Relaxed structures: Fm-3m CrN(100) on I-42d CdGeAs2(100)

4 cells of CrN(100) on 1 of CdGeAs2(100), with [011] along [010]; the film is strained by −0.2% and −2.3% in the plane and +1.4% along its normal. The learned potential PET-MAD placed the film on the substrate, for up to three pairs of terminations. DFT then relaxed up to 6 Å on each side of the interface, with the rest of the substrate held and the rest of the film rigid, and the same atoms of each slab alone.

The interface (32 As, 16 Cd, 88 Cr, 16 Ge and 88 N atoms), relaxed in r2SCAN+rVV10:
240
Lattice="5.96 0 0 0 11.2657 0 0 0 60.48" pbc="T T F"
Ge 2.378 1.925 6.963
Cd 3.03 8.522 8.309
As 4.957 6.931 8.531
As 2.223 3.547 8.688
As 3.95 1.732 8.846
As 1.205 10.197 8.854
Cd 3.168 5.803 10.148
Cd 0.104 2.871 10.193
Ge 5.889 8.477 10.166
Ge 2.9 0.016 10.295
As 4.443 9.884 11.566
As 1.324 7.047 11.653
As 1.615 1.415 11.787
As 4.479 4.24 11.845
Cd 0 0 13.195
Ge 2.98 2.816 13.195
Ge 0 5.633 13.195
Cd 2.98 8.449 13.195
As 1.49 4.225 14.514
As 4.299 1.408 14.685
As 4.641 7.041 14.685
As 1.49 9.857 14.856
Ge 2.98 0 16.175
Cd 0 2.816 16.175
Cd 2.98 5.633 16.175
Ge 0 8.449 16.175
As 4.47 9.857 17.494
As 1.661 1.408 17.665
As 1.319 7.041 17.665
As 4.47 4.225 17.836
Cd 0 0 19.155
Ge 2.98 2.816 19.155
Ge 0 5.633 19.155
Cd 2.98 8.449 19.155
As 1.49 4.225 20.474
As 4.299 1.408 20.645
As 4.641 7.041 20.645
As 1.49 9.857 20.816
Ge 2.98 0 22.135
Cd 0 2.816 22.135
Cd 2.98 5.633 22.135
Ge 0 8.449 22.135
As 4.47 9.857 23.454
As 1.661 1.408 23.625
As 1.319 7.041 23.625
As 4.47 4.225 23.796
Cd 0 0 25.115
Ge 2.98 2.816 25.115
Ge 0 5.633 25.115
Cd 2.98 8.449 25.115
As 1.485 4.232 26.456
As 4.247 1.323 26.574
As 4.674 7.065 26.59
As 1.447 9.848 26.741
Cd 5.927 2.727 28.029
Cd 3.051 5.666 28.082
Ge 0.001 8.465 28.124
Ge 2.875 11.246 28.123
As 4.193 9.611 29.459
As 1.976 1.738 29.562
As 1.518 7.25 29.586
As 4.327 4.051 29.691
Cd 5.922 0.196 29.849
Ge 0.384 5.207 30.28
Cr 1.52 1.459 32.174
Cr 4.404 4.224 32.22
N 5.931 5.7 32.219
Cr 1.497 7.164 32.2
Cr 4.439 9.892 32.202
N 2.974 0.045 32.315
N 5.95 0.055 32.276
Cr 4.443 1.474 32.349
N 5.947 2.853 32.323
Cr 1.524 4.226 32.293
N 2.964 5.688 32.322
Cr 4.431 7.102 32.327
N 5.941 8.506 32.312
Cr 1.494 9.89 32.345
N 2.965 2.859 32.377
N 2.971 8.507 32.354
Cr 2.965 0.15 34.33
Cr 5.951 0.153 34.326
N 1.476 1.554 34.343
N 4.461 1.564 34.326
Cr 5.953 2.971 34.316
N 1.475 4.382 34.34
Cr 2.959 5.777 34.321
Cr 5.954 5.768 34.319
N 1.472 7.188 34.333
N 4.459 7.196 34.31
Cr 2.969 8.595 34.349
Cr 5.941 8.598 34.324
N 1.474 10.02 34.319
N 4.458 10.009 34.319
Cr 2.966 2.962 34.362
N 4.458 4.374 34.354
N 2.966 0.259 36.441
N 5.947 0.26 36.429
Cr 1.475 1.679 36.403
Cr 4.459 1.675 36.429
N 5.945 3.075 36.447
Cr 1.475 4.492 36.424
Cr 4.456 4.492 36.401
N 2.965 5.897 36.441
N 5.947 5.898 36.407
Cr 1.476 7.311 36.398
Cr 4.456 7.305 36.425
N 2.968 8.712 36.447
N 5.944 8.711 36.437
Cr 1.476 10.123 36.431
Cr 4.456 10.127 36.403
N 2.967 3.076 36.455
Cr 2.966 0.37 38.491
Cr 5.946 0.37 38.491
N 1.476 1.779 38.491
N 4.456 1.779 38.491
Cr 2.966 3.187 38.491
Cr 5.946 3.187 38.491
N 1.476 4.595 38.491
N 4.456 4.595 38.491
Cr 2.966 6.003 38.491
Cr 5.946 6.003 38.491
N 1.476 7.411 38.491
N 4.456 7.411 38.491
Cr 2.966 8.819 38.491
Cr 5.946 8.819 38.491
N 1.476 10.228 38.491
N 4.456 10.228 38.491
N 2.966 0.472 40.592
N 5.946 0.472 40.592
Cr 1.476 1.88 40.592
Cr 4.456 1.88 40.592
N 2.966 3.289 40.592
N 5.946 3.289 40.592
Cr 1.476 4.697 40.592
Cr 4.456 4.697 40.592
N 2.966 6.105 40.592
N 5.946 6.105 40.592
Cr 1.476 7.513 40.592
Cr 4.456 7.513 40.592
N 2.966 8.921 40.592
N 5.946 8.921 40.592
Cr 1.476 10.33 40.592
Cr 4.456 10.33 40.592
Cr 2.966 0.574 42.692
Cr 5.946 0.574 42.692
N 1.476 1.982 42.692
N 4.456 1.982 42.692
Cr 2.966 3.391 42.692
Cr 5.946 3.391 42.692
N 1.476 4.799 42.692
N 4.456 4.799 42.692
Cr 2.966 6.207 42.692
Cr 5.946 6.207 42.692
N 1.476 7.615 42.692
N 4.456 7.615 42.692
Cr 2.966 9.024 42.692
Cr 5.946 9.024 42.692
N 1.476 10.432 42.692
N 4.456 10.432 42.692
N 2.966 0.676 44.793
N 5.946 0.676 44.793
Cr 1.476 2.084 44.793
Cr 4.456 2.084 44.793
N 2.966 3.493 44.793
N 5.946 3.493 44.793
Cr 1.476 4.901 44.793
Cr 4.456 4.901 44.793
N 2.966 6.309 44.793
N 5.946 6.309 44.793
Cr 1.476 7.717 44.793
Cr 4.456 7.717 44.793
N 2.966 9.126 44.793
N 5.946 9.126 44.793
Cr 1.476 10.534 44.793
Cr 4.456 10.534 44.793
Cr 2.966 0.778 46.894
Cr 5.946 0.778 46.894
N 1.476 2.186 46.894
N 4.456 2.186 46.894
Cr 2.966 3.595 46.894
Cr 5.946 3.595 46.894
N 1.476 5.003 46.894
N 4.456 5.003 46.894
Cr 2.966 6.411 46.894
Cr 5.946 6.411 46.894
N 1.476 7.819 46.894
N 4.456 7.819 46.894
Cr 2.966 9.227 46.894
Cr 5.946 9.227 46.894
N 1.476 10.636 46.894
N 4.456 10.636 46.894
N 2.966 0.88 48.994
N 5.946 0.88 48.994
Cr 1.476 2.288 48.994
Cr 4.456 2.288 48.994
N 2.966 3.697 48.994
N 5.946 3.697 48.994
Cr 1.476 5.105 48.994
Cr 4.456 5.105 48.994
N 2.966 6.513 48.994
N 5.946 6.513 48.994
Cr 1.476 7.921 48.994
Cr 4.456 7.921 48.994
N 2.966 9.329 48.994
N 5.946 9.329 48.994
Cr 1.476 10.738 48.994
Cr 4.456 10.738 48.994
Cr 2.966 0.982 51.095
Cr 5.946 0.982 51.095
N 1.476 2.39 51.095
N 4.456 2.39 51.095
Cr 2.966 3.799 51.095
Cr 5.946 3.799 51.095
N 1.476 5.207 51.095
N 4.456 5.207 51.095
Cr 2.966 6.615 51.095
Cr 5.946 6.615 51.095
N 1.476 8.023 51.095
N 4.456 8.023 51.095
Cr 2.966 9.431 51.095
Cr 5.946 9.431 51.095
N 1.476 10.84 51.095
N 4.456 10.84 51.095
N 2.966 1.084 53.195
N 5.946 1.084 53.195
Cr 1.476 2.492 53.195
Cr 4.456 2.492 53.195
N 2.966 3.901 53.195
N 5.946 3.901 53.195
Cr 1.476 5.309 53.195
Cr 4.456 5.309 53.195
N 2.966 6.717 53.195
N 5.946 6.717 53.195
Cr 1.476 8.125 53.195
Cr 4.456 8.125 53.195
N 2.966 9.534 53.195
N 5.946 9.534 53.195
Cr 1.476 10.942 53.195
Cr 4.456 10.942 53.195

The strained slab of Fm-3m CrN(100) alone (88 Cr and 88 N atoms), relaxed in r2SCAN+rVV10:
176
Lattice="5.96 0 0 0 11.2657 0 0 0 34.56" pbc="T T F"
N 2.937 0.024 6.872
N 5.917 0.024 6.872
Cr 1.447 1.415 6.929
Cr 4.427 1.415 6.929
N 2.937 2.84 6.872
N 5.917 2.84 6.872
Cr 1.447 4.231 6.929
Cr 4.427 4.231 6.929
N 2.937 5.656 6.872
N 5.917 5.656 6.872
Cr 1.447 7.048 6.929
Cr 4.427 7.048 6.929
N 2.937 8.473 6.872
N 5.917 8.473 6.872
Cr 1.447 9.864 6.929
Cr 4.427 9.864 6.929
Cr 2.937 0.12 8.927
Cr 5.917 0.12 8.927
N 1.447 1.552 8.908
N 4.427 1.552 8.908
Cr 2.937 2.937 8.927
Cr 5.917 2.937 8.927
N 1.447 4.369 8.908
N 4.427 4.369 8.908
Cr 2.937 5.753 8.927
Cr 5.917 5.753 8.927
N 1.447 7.185 8.908
N 4.427 7.185 8.908
Cr 2.937 8.57 8.927
Cr 5.917 8.57 8.927
N 1.447 10.001 8.908
N 4.427 10.001 8.908
N 2.936 0.236 11.018
N 5.916 0.236 11.018
Cr 1.446 1.644 11.019
Cr 4.426 1.644 11.019
N 2.936 3.052 11.018
N 5.916 3.052 11.018
Cr 1.446 4.46 11.019
Cr 4.426 4.46 11.019
N 2.936 5.869 11.018
N 5.916 5.869 11.018
Cr 1.446 7.276 11.019
Cr 4.426 7.276 11.019
N 2.936 8.685 11.018
N 5.916 8.685 11.018
Cr 1.446 10.093 11.019
Cr 4.426 10.093 11.019
Cr 2.936 0.341 13.079
Cr 5.916 0.341 13.079
N 1.446 1.75 13.079
N 4.426 1.75 13.079
Cr 2.936 3.158 13.079
Cr 5.916 3.158 13.079
N 1.446 4.566 13.079
N 4.426 4.566 13.079
Cr 2.936 5.974 13.079
Cr 5.916 5.974 13.079
N 1.446 7.383 13.079
N 4.426 7.383 13.079
Cr 2.936 8.791 13.079
Cr 5.916 8.791 13.079
N 1.446 10.199 13.079
N 4.426 10.199 13.079
N 2.936 0.443 15.179
N 5.916 0.443 15.179
Cr 1.446 1.852 15.179
Cr 4.426 1.852 15.179
N 2.936 3.26 15.179
N 5.916 3.26 15.179
Cr 1.446 4.668 15.179
Cr 4.426 4.668 15.179
N 2.936 6.076 15.179
N 5.916 6.076 15.179
Cr 1.446 7.485 15.179
Cr 4.426 7.485 15.179
N 2.936 8.893 15.179
N 5.916 8.893 15.179
Cr 1.446 10.301 15.179
Cr 4.426 10.301 15.179
Cr 2.936 0.545 17.28
Cr 5.916 0.545 17.28
N 1.446 1.954 17.28
N 4.426 1.954 17.28
Cr 2.936 3.362 17.28
Cr 5.916 3.362 17.28
N 1.446 4.77 17.28
N 4.426 4.77 17.28
Cr 2.936 6.178 17.28
Cr 5.916 6.178 17.28
N 1.446 7.587 17.28
N 4.426 7.587 17.28
Cr 2.936 8.995 17.28
Cr 5.916 8.995 17.28
N 1.446 10.403 17.28
N 4.426 10.403 17.28
N 2.936 0.647 19.381
N 5.916 0.647 19.381
Cr 1.446 2.056 19.381
Cr 4.426 2.056 19.381
N 2.936 3.464 19.381
N 5.916 3.464 19.381
Cr 1.446 4.872 19.381
Cr 4.426 4.872 19.381
N 2.936 6.28 19.381
N 5.916 6.28 19.381
Cr 1.446 7.689 19.381
Cr 4.426 7.689 19.381
N 2.936 9.097 19.381
N 5.916 9.097 19.381
Cr 1.446 10.505 19.381
Cr 4.426 10.505 19.381
Cr 2.936 0.749 21.481
Cr 5.916 0.749 21.481
N 1.446 2.158 21.481
N 4.426 2.158 21.481
Cr 2.936 3.566 21.481
Cr 5.916 3.566 21.481
N 1.446 4.974 21.481
N 4.426 4.974 21.481
Cr 2.936 6.382 21.481
Cr 5.916 6.382 21.481
N 1.446 7.79 21.481
N 4.426 7.79 21.481
Cr 2.936 9.199 21.481
Cr 5.916 9.199 21.481
N 1.446 10.607 21.481
N 4.426 10.607 21.481
N 2.936 0.851 23.582
N 5.916 0.851 23.582
Cr 1.446 2.26 23.582
Cr 4.426 2.26 23.582
N 2.936 3.668 23.582
N 5.916 3.668 23.582
Cr 1.446 5.076 23.582
Cr 4.426 5.076 23.582
N 2.936 6.484 23.582
N 5.916 6.484 23.582
Cr 1.446 7.893 23.582
Cr 4.426 7.893 23.582
N 2.936 9.301 23.582
N 5.916 9.301 23.582
Cr 1.446 10.709 23.582
Cr 4.426 10.709 23.582
Cr 2.936 0.953 25.682
Cr 5.916 0.953 25.682
N 1.446 2.362 25.682
N 4.426 2.362 25.682
Cr 2.936 3.77 25.682
Cr 5.916 3.77 25.682
N 1.446 5.178 25.682
N 4.426 5.178 25.682
Cr 2.936 6.586 25.682
Cr 5.916 6.586 25.682
N 1.446 7.994 25.682
N 4.426 7.994 25.682
Cr 2.936 9.403 25.682
Cr 5.916 9.403 25.682
N 1.446 10.811 25.682
N 4.426 10.811 25.682
N 2.936 1.055 27.783
N 5.916 1.055 27.783
Cr 1.446 2.464 27.783
Cr 4.426 2.464 27.783
N 2.936 3.872 27.783
N 5.916 3.872 27.783
Cr 1.446 5.28 27.783
Cr 4.426 5.28 27.783
N 2.936 6.688 27.783
N 5.916 6.688 27.783
Cr 1.446 8.096 27.783
Cr 4.426 8.096 27.783
N 2.936 9.505 27.783
N 5.916 9.505 27.783
Cr 1.446 10.913 27.783
Cr 4.426 10.913 27.783

The interface (32 As, 16 Cd, 88 Cr, 16 Ge and 88 N atoms), relaxed in r2SCAN+rVV10:
240
Lattice="5.96 0 0 0 11.2657 0 0 0 60.48" pbc="T T F"
As 4.866 0.452 6.559
As 0.744 10.051 6.767
Ge 2.952 11.015 8.113
Ge 5.455 8.421 8.216
Cd 5.536 2.296 8.294
Cd 3.569 6.512 8.402
As 1.783 1.492 9.431
As 1.208 7.091 9.438
As 4.446 4.28 9.651
As 4.308 9.88 9.777
Cd 0.122 0.12 11.022
Ge 2.983 2.848 11.036
Ge 0.046 5.62 11.011
Cd 2.813 8.306 11.145
As 1.49 4.225 12.368
As 4.299 1.408 12.539
As 4.641 7.041 12.539
As 1.49 9.857 12.709
Ge 2.98 0 14.029
Cd 0 2.816 14.029
Cd 2.98 5.633 14.029
Ge 0 8.449 14.029
As 4.47 9.857 15.348
As 1.661 1.408 15.519
As 1.319 7.041 15.519
As 4.47 4.225 15.689
Cd 0 0 17.009
Ge 2.98 2.816 17.009
Ge 0 5.633 17.009
Cd 2.98 8.449 17.009
As 1.49 4.225 18.328
As 4.299 1.408 18.499
As 4.641 7.041 18.499
As 1.49 9.857 18.669
Ge 2.98 0 19.989
Cd 0 2.816 19.989
Cd 2.98 5.633 19.989
Ge 0 8.449 19.989
As 4.47 9.857 21.308
As 1.661 1.408 21.479
As 1.319 7.041 21.479
As 4.47 4.225 21.649
Cd 0 0 22.969
Ge 2.98 2.816 22.969
Ge 0 5.633 22.969
Cd 2.98 8.449 22.969
As 1.49 4.225 24.288
As 4.299 1.408 24.459
As 4.641 7.041 24.459
As 1.49 9.857 24.629
Cd 0.17 2.671 25.907
Cd 2.898 5.698 26.005
Ge 5.95 8.485 25.963
Ge 2.942 11.248 26.001
As 4.557 4.132 27.354
As 4.516 9.934 27.378
As 1.17 7.073 27.547
As 1.741 1.393 27.623
Cd 3.265 8.066 28.718
Cd 5.42 0.779 28.89
Ge 3.445 2.647 28.927
Ge 5.948 5.368 28.917
As 2.118 4.377 30.228
As 4.032 6.163 30.334
N 0.006 2.41 32.841
Cr 1.527 3.844 32.773
Cr 4.445 6.602 32.794
N 2.982 10.858 32.844
N 5.959 10.858 32.831
Cr 1.493 0.992 32.902
Cr 4.472 0.994 32.89
N 2.996 2.405 32.867
Cr 4.492 3.802 32.918
N 0.005 5.222 32.895
Cr 1.474 6.627 32.929
N 0.002 8.044 32.856
N 2.968 8.046 32.879
Cr 1.491 9.437 32.904
Cr 4.469 9.43 32.912
N 2.984 5.227 32.976
N 1.491 1.117 34.885
N 4.473 1.114 34.884
Cr 0.013 2.519 34.905
Cr 2.976 2.521 34.909
N 1.489 3.916 34.913
N 4.475 3.929 34.904
Cr 2.98 5.321 34.936
Cr 5.959 5.326 34.907
N 4.472 6.74 34.929
N 1.488 6.751 34.908
Cr 2.983 8.13 34.915
Cr 5.954 8.131 34.908
N 1.489 9.567 34.888
N 4.47 9.567 34.89
Cr 2.981 10.957 34.914
Cr 5.959 10.956 34.915
Cr 1.49 1.218 37.004
Cr 4.469 1.219 36.998
N 2.98 2.619 37.011
N 5.958 2.619 37.005
Cr 1.489 4.039 36.984
Cr 4.47 4.034 37.006
N 2.979 5.438 37.037
N 5.958 5.437 37.021
Cr 1.488 6.845 37.009
Cr 4.47 6.849 36.986
N 0.001 8.258 37.007
N 2.977 8.257 37.011
Cr 1.488 9.659 37.002
Cr 4.468 9.66 37.006
N 2.979 11.072 36.999
N 5.959 11.072 36.996
N 1.488 1.324 39.067
N 4.468 1.324 39.067
Cr 2.978 2.732 39.067
Cr 5.958 2.732 39.067
N 1.488 4.14 39.067
N 4.468 4.14 39.067
Cr 2.978 5.548 39.067
Cr 5.958 5.548 39.067
N 1.488 6.957 39.067
N 4.468 6.957 39.067
Cr 2.978 8.365 39.067
Cr 5.958 8.365 39.067
N 1.488 9.773 39.067
N 4.468 9.773 39.067
Cr 2.978 11.181 39.067
Cr 5.958 11.181 39.067
N 2.978 0.018 41.168
N 5.958 0.018 41.168
Cr 1.488 1.426 41.168
Cr 4.468 1.426 41.168
N 2.978 2.834 41.168
N 5.958 2.834 41.168
Cr 1.488 4.242 41.168
Cr 4.468 4.242 41.168
N 2.978 5.65 41.168
N 5.958 5.65 41.168
Cr 1.488 7.059 41.168
Cr 4.468 7.059 41.168
N 2.978 8.467 41.168
N 5.958 8.467 41.168
Cr 1.488 9.875 41.168
Cr 4.468 9.875 41.168
Cr 2.978 0.12 43.268
Cr 5.958 0.12 43.268
N 1.488 1.528 43.268
N 4.468 1.528 43.268
Cr 2.978 2.936 43.268
Cr 5.958 2.936 43.268
N 1.488 4.344 43.268
N 4.468 4.344 43.268
Cr 2.978 5.752 43.268
Cr 5.958 5.752 43.268
N 1.488 7.161 43.268
N 4.468 7.161 43.268
Cr 2.978 8.569 43.268
Cr 5.958 8.569 43.268
N 1.488 9.977 43.268
N 4.468 9.977 43.268
N 2.978 0.222 45.369
N 5.958 0.222 45.369
Cr 1.488 1.63 45.369
Cr 4.468 1.63 45.369
N 2.978 3.038 45.369
N 5.958 3.038 45.369
Cr 1.488 4.446 45.369
Cr 4.468 4.446 45.369
N 2.978 5.854 45.369
N 5.958 5.854 45.369
Cr 1.488 7.263 45.369
Cr 4.468 7.263 45.369
N 2.978 8.671 45.369
N 5.958 8.671 45.369
Cr 1.488 10.079 45.369
Cr 4.468 10.079 45.369
Cr 2.978 0.324 47.469
Cr 5.958 0.324 47.469
N 1.488 1.732 47.469
N 4.468 1.732 47.469
Cr 2.978 3.14 47.469
Cr 5.958 3.14 47.469
N 1.488 4.548 47.469
N 4.468 4.548 47.469
Cr 2.978 5.956 47.469
Cr 5.958 5.956 47.469
N 1.488 7.365 47.469
N 4.468 7.365 47.469
Cr 2.978 8.773 47.469
Cr 5.958 8.773 47.469
N 1.488 10.181 47.469
N 4.468 10.181 47.469
N 2.978 0.425 49.57
N 5.958 0.425 49.57
Cr 1.488 1.834 49.57
Cr 4.468 1.834 49.57
N 2.978 3.242 49.57
N 5.958 3.242 49.57
Cr 1.488 4.65 49.57
Cr 4.468 4.65 49.57
N 2.978 6.058 49.57
N 5.958 6.058 49.57
Cr 1.488 7.467 49.57
Cr 4.468 7.467 49.57
N 2.978 8.875 49.57
N 5.958 8.875 49.57
Cr 1.488 10.283 49.57
Cr 4.468 10.283 49.57
Cr 2.978 0.527 51.671
Cr 5.958 0.527 51.671
N 1.488 1.936 51.671
N 4.468 1.936 51.671
Cr 2.978 3.344 51.671
Cr 5.958 3.344 51.671
N 1.488 4.752 51.671
N 4.468 4.752 51.671
Cr 2.978 6.16 51.671
Cr 5.958 6.16 51.671
N 1.488 7.569 51.671
N 4.468 7.569 51.671
Cr 2.978 8.977 51.671
Cr 5.958 8.977 51.671
N 1.488 10.385 51.671
N 4.468 10.385 51.671
N 2.978 0.63 53.771
N 5.958 0.63 53.771
Cr 1.488 2.038 53.771
Cr 4.468 2.038 53.771
N 2.978 3.446 53.771
N 5.958 3.446 53.771
Cr 1.488 4.854 53.771
Cr 4.468 4.854 53.771
N 2.978 6.262 53.771
N 5.958 6.262 53.771
Cr 1.488 7.671 53.771
Cr 4.468 7.671 53.771
N 2.978 9.079 53.771
N 5.958 9.079 53.771
Cr 1.488 10.487 53.771
Cr 4.468 10.487 53.771
